Relaxed structures from a DFT study of a free-standing (112) film of 8 cation layers cut from tetragonal (P42/nmc) Hf0.5Zr0.5O2; indexed on a 3.6 × 3.6 × 5.2 Å cell, Hf and Zr in alternate planes, 1×2 cell, bare

They can include metastable forms, forms that only their symmetry keeps from distorting, and reference structures, such as a clean host or a free molecule. Many lattices were held, and may come from another functional. Learned potentials proposed many of the starting structures, and made any amorphous part.

A film (16 Hf, 64 O and 16 Zr atoms), relaxed in r2SCAN+rVV10:
96
Lattice="5.0625 0 0 0 14.4869 0 0 0 27.1" pbc="T T F"
O 1.162 2.123 7.019
O 3.996 4.994 7.042
O 1.162 9.366 7.019
O 3.996 12.238 7.042
O 3.608 2.214 7.188
O 3.607 9.457 7.188
Zr 2.354 0.521 7.435
Zr 2.354 7.764 7.435
Hf 2.432 3.853 7.507
O 1.523 5.839 7.55
Hf 2.432 11.097 7.507
O 1.522 13.083 7.55
O 4.164 0.138 8.335
O 4.164 7.381 8.336
Hf 4.902 2.074 8.763
Zr 4.868 5.526 8.782
Hf 4.902 9.318 8.763
Zr 4.868 12.769 8.782
O 1.092 3.749 9.124
O 1.092 10.992 9.124
O 1.624 0.915 9.218
O 3.603 3.799 9.222
O 1.623 8.159 9.218
O 3.603 11.042 9.222
O 4.194 1.491 10.629
O 1.107 5.906 10.617
O 4.194 8.735 10.629
O 1.107 13.149 10.617
O 3.633 5.997 10.721
O 3.633 13.24 10.721
Zr 2.342 4.194 10.925
Zr 2.342 11.438 10.925
Hf 2.386 0.395 11.069
Hf 2.386 7.639 11.069
O 1.687 2.35 11.514
O 1.687 9.593 11.514
O 4.219 3.883 11.937
O 4.219 11.126 11.937
Hf 4.903 5.818 12.42
Hf 4.903 13.061 12.42
Zr 4.894 2.07 12.55
Zr 4.894 9.314 12.55
O 1.107 0.229 12.753
O 3.638 0.342 12.833
O 1.659 4.75 12.836
O 1.107 7.473 12.753
O 3.639 7.585 12.834
O 1.659 11.994 12.836
O 1.107 2.426 14.266
O 3.639 2.538 14.346
O 4.191 5.261 14.264
O 1.107 9.669 14.266
O 3.639 9.782 14.346
O 4.191 12.504 14.264
Zr 2.363 0.697 14.549
Zr 2.363 7.941 14.549
Hf 2.371 4.193 14.679
Hf 2.371 11.437 14.679
O 1.688 6.128 15.162
O 1.688 13.372 15.162
O 4.219 0.418 15.585
O 4.219 7.661 15.585
Hf 4.917 2.372 16.03
Hf 4.917 9.616 16.031
Zr 4.873 5.815 16.175
Zr 4.873 13.059 16.175
O 1.102 4.015 16.379
O 1.102 11.258 16.379
O 1.664 1.277 16.47
O 3.638 4.105 16.482
O 1.664 8.521 16.47
O 3.638 11.349 16.483
O 4.156 1.853 17.882
O 1.072 6.213 17.878
O 4.156 9.096 17.882
O 1.072 13.457 17.878
O 3.623 6.263 17.975
O 3.623 13.507 17.976
Hf 2.371 0.695 18.337
Zr 2.337 4.487 18.318
Hf 2.371 7.938 18.337
Zr 2.337 11.73 18.318
O 1.633 2.632 18.765
O 1.633 9.875 18.765
O 4.055 4.173 19.55
O 4.055 11.417 19.55
Hf 4.964 6.159 19.593
Hf 4.964 13.403 19.593
Zr 4.886 2.248 19.665
Zr 4.886 9.492 19.665
O 1.077 0.556 19.912
O 1.077 7.799 19.912
O 3.694 0.646 20.081
O 1.465 5.019 20.058
O 3.694 7.889 20.081
O 1.465 12.262 20.058

A film (16 Hf, 64 O and 16 Zr atoms), relaxed in r2SCAN+rVV10:
96
Lattice="5.0625 0 0 0 14.4869 0 0 0 28.4" pbc="T T F"
O 1.982 1.806 6.984
O 4.319 4.75 7.188
O 1.662 9.654 7.264
O 1.834 6.134 7.664
O 3.84 12.926 7.714
Hf 2.922 3.471 7.755
Zr 2.634 8.015 7.857
Zr 2.678 0.261 8.008
O 4.161 1.917 8.046
O 1.407 13.058 7.969
O 3.982 9.738 8.089
Hf 2.597 11.274 8.133
Zr 0.242 5.553 8.739
O 4.347 7.367 8.877
O 1.393 3.605 9.154
Zr 0.021 12.975 9.424
O 1.728 8.195 9.621
O 1.175 11.067 9.614
O 1.413 0.633 9.659
O 3.893 4.031 9.651
Hf 5.061 9.316 9.712
O 3.876 0.107 9.812
Hf 5.05 2.128 9.81
O 3.67 11.466 9.973
O 1.279 5.766 10.687
Zr 2.46 4.184 11.186
O 3.867 8.864 11.233
O 3.666 2.094 11.325
O 0.989 13.091 11.324
Hf 2.458 0.402 11.547
Hf 2.288 7.514 11.518
O 1.14 2.517 11.558
O 3.587 5.948 11.649
Zr 2.237 11.423 11.583
O 1.212 9.577 11.737
O 3.412 13.189 12.058
O 0.882 7.33 12.967
O 1.092 0.477 13.077
O 3.43 3.931 13.126
O 3.462 10.792 13.119
Zr 4.862 2.409 13.156
Zr 4.84 9.303 13.225
O 0.914 4.356 13.292
Hf 4.596 5.845 13.422
Hf 4.965 13.323 13.389
O 3.633 0.76 13.541
O 3.438 7.732 13.486
O 1.049 11.623 13.481
O 0.904 2.283 14.914
O 1.102 9.256 14.859
O 3.581 12.877 14.919
Hf 2.063 4.169 14.979
Hf 2.434 11.179 15.012
O 3.444 5.658 15.107
Zr 2.307 0.713 15.174
Zr 2.329 7.606 15.242
O 0.898 6.083 15.274
O 3.623 9.538 15.323
O 0.932 13.708 15.28
O 3.41 2.684 15.436
O 0.88 11.313 16.342
O 3.74 0.436 16.663
O 1.053 4.067 16.751
O 3.668 7.497 16.841
Zr 4.769 13.079 16.818
Hf 4.816 2.501 16.883
Hf 4.987 9.613 16.853
O 1.132 7.92 17.074
O 3.52 11.411 17.076
O 1.332 1.148 17.166
Zr 4.988 5.831 17.213
O 3.808 4.249 17.712
O 1.139 13.035 18.427
Hf 2.516 7.886 18.589
O 1.343 9.906 18.588
Hf 2.527 0.696 18.687
O 1.359 5.983 18.748
O 3.942 9.382 18.741
O 4.255 1.819 18.779
O 3.707 13.434 18.786
Zr 2.552 11.524 18.976
O 3.921 6.41 19.245
O 1.811 2.647 19.519
Zr 2.77 4.46 19.658
O 1.45 0.277 20.311
Hf 0.065 13.226 20.268
O 1.628 8.096 20.353
Zr 0.145 9.751 20.392
O 3.937 11.442 20.432
Zr 0.1 1.999 20.543
Hf 0.388 6.542 20.644
O 4.362 3.88 20.735
O 1.308 11.574 20.686
O 4.194 0.36 21.138
O 1.784 5.262 21.211
O 4.511 8.206 21.416

A film (16 Hf, 64 O and 16 Zr atoms), relaxed in r2SCAN+rVV10:
96
Lattice="5.0625 0 0 0 14.4869 0 0 0 28.5" pbc="T T F"
O 2.921 5.37 7.009
O 0.548 8.305 7.217
O 3.27 13.245 7.312
Zr 2.006 7.073 7.722
O 3.098 9.765 7.702
O 1.064 2.057 7.769
Hf 2.29 11.599 7.935
O 3.505 2.212 8.037
Zr 2.336 0.388 8.144
Hf 2.207 3.85 8.083
O 0.759 5.499 8.081
O 0.948 13.31 8.125
Hf 4.67 9.141 8.795
O 0.598 10.916 8.909
O 3.499 7.238 9.184
Hf 4.896 2.067 9.481
O 3.722 0.213 9.674
O 3.439 4.277 9.691
O 1.007 7.673 9.686
O 3.195 11.818 9.664
Zr 4.9 5.741 9.817
Zr 4.933 12.953 9.759
O 0.996 3.692 9.862
O 1.224 0.573 10.034
O 3.652 9.338 10.703
Hf 2.423 7.779 11.194
O 3.917 2.222 11.34
O 1.031 12.444 11.291
O 1.207 5.727 11.358
Hf 2.667 0.557 11.639
Zr 2.445 4.035 11.606
O 3.735 6.148 11.603
Zr 2.65 11.109 11.558
O 1.362 9.53 11.692
O 3.705 13.233 11.811
O 1.514 2.319 12.126
O 4.103 10.951 12.955
O 3.84 4.119 13.135
O 1.385 14.413 13.131
Hf 0.029 6.027 13.167
O 1.496 7.508 13.164
O 4.025 7.953 13.342
Hf 0.091 12.866 13.262
Zr 4.996 2.442 13.44
O 3.784 0.793 13.505
Zr 0.343 9.445 13.466
O 1.528 11.349 13.542
O 1.3 4.422 13.614
O 3.831 12.828 14.885
O 1.251 1.969 14.996
O 4.058 5.902 14.957
Zr 2.874 7.806 15.033
Zr 2.465 0.32 15.061
Hf 2.623 4.385 15.237
O 1.494 9.299 15.157
O 4.028 9.743 15.335
Hf 2.559 11.224 15.333
O 3.915 2.836 15.37
O 1.309 13.132 15.366
O 1.571 6.301 15.543
O 4.046 0.443 16.375
O 1.173 4.019 16.687
O 3.893 7.721 16.806
Hf 0.136 2.206 16.861
Zr 0.119 6.142 16.941
O 1.203 11.103 16.897
Zr 4.976 13.215 16.895
O 3.736 11.525 17.142
O 1.386 0.542 17.161
O 3.562 4.809 17.207
Hf 4.953 9.473 17.305
O 1.121 7.914 17.795
O 3.755 2.194 18.466
O 3.526 13.56 18.639
Zr 2.402 4.301 18.74
Zr 2.367 11.51 18.684
O 1.191 2.554 18.826
O 0.664 5.435 18.835
O 3.538 9.578 18.813
O 0.905 12.972 18.81
Hf 2.365 0.699 19.019
O 0.967 10.013 19.316
O 3.129 6.336 19.588
Hf 2.138 8.111 19.704
Zr 4.867 2.379 20.357
O 3.479 3.943 20.375
O 3.29 11.752 20.42
Hf 4.737 13.402 20.418
O 0.973 0.554 20.462
Hf 4.821 5.654 20.565
O 3.595 0.71 20.732
O 0.567 7.487 20.797
Zr 4.537 10.179 20.778
O 0.737 4.008 21.189
O 3.08 8.945 21.282
O 0.39 11.882 21.491
